Relaxed crystal structures

TiCuSi (Pnma), no spin, relaxed in r2SCAN:
{"group": "Pnma", "cell": {"a": 6.173, "b": 3.729, "c": 7.085}, "sites": [["Ti", "4c", 0.0179, 0.25, 0.6837], ["Cu", "4c", 0.1552, 0.25, 0.0685], ["Si", "4c", 0.2687, 0.25, 0.3845]]}

NbCuSi (P-62m), relaxed in r2SCAN:
{"group": "P-62m", "cell": {"a": 6.291, "c": 3.68}, "sites": [["Nb", "3g", 0.5902, 0, 0.5], ["Cu", "3f", 0.2467, 0, 0], ["Si", "2c", "1/3", "2/3", 0], ["Si", "1b", 0, 0, 0.5]]}

NbCuSi (Cmcm), relaxed in r2SCAN:
{"group": "Cmcm", "cell": {"a": 3.377, "b": 14.349, "c": 3.627}, "sites": [["Nb", "4c", 0, 0.4047, 0.25], ["Cu", "4c", 0, 0.2159, 0.25], ["Si", "4c", 0, 0.0522, 0.25]]}
